Relaxed structures from a DFT study of the gas-phase oxidative addition PtCl2(CO) + H2O → PtH(OH)Cl2(CO)

They can include metastable forms and fragments. Learned potentials proposed many of the starting structures.

A free molecule (1 C, 2 Cl, 2 H, 2 O and 1 Pt atoms, singlet), relaxed in ωB97X-D3(BJ):
8
pbc="F F F"
Pt 0.1 0.074 0.15
C 0.756 -1.025 -1.302
O 1.153 -1.649 -2.15
Cl 1.156 -1.309 1.637
Cl -0.898 1.548 -1.297
H -1.096 -0.844 0.102
O -0.313 1.241 1.602
H -0.86 1.964 1.259

The reactants' complex (1 C, 2 Cl, 2 H, 2 O and 1 Pt atoms, singlet), relaxed in ωB97X-D3(BJ):
8
pbc="F F F"
Pt -0.326 0.032 0.062
C -1.967 -0.196 0.84
O -2.981 -0.338 1.322
Cl -0.61 -1.693 -1.415
Cl 0.278 1.737 1.464
O 1.545 0.309 -0.844
H 2.185 0.674 -0.212
H 1.875 -0.524 -1.218
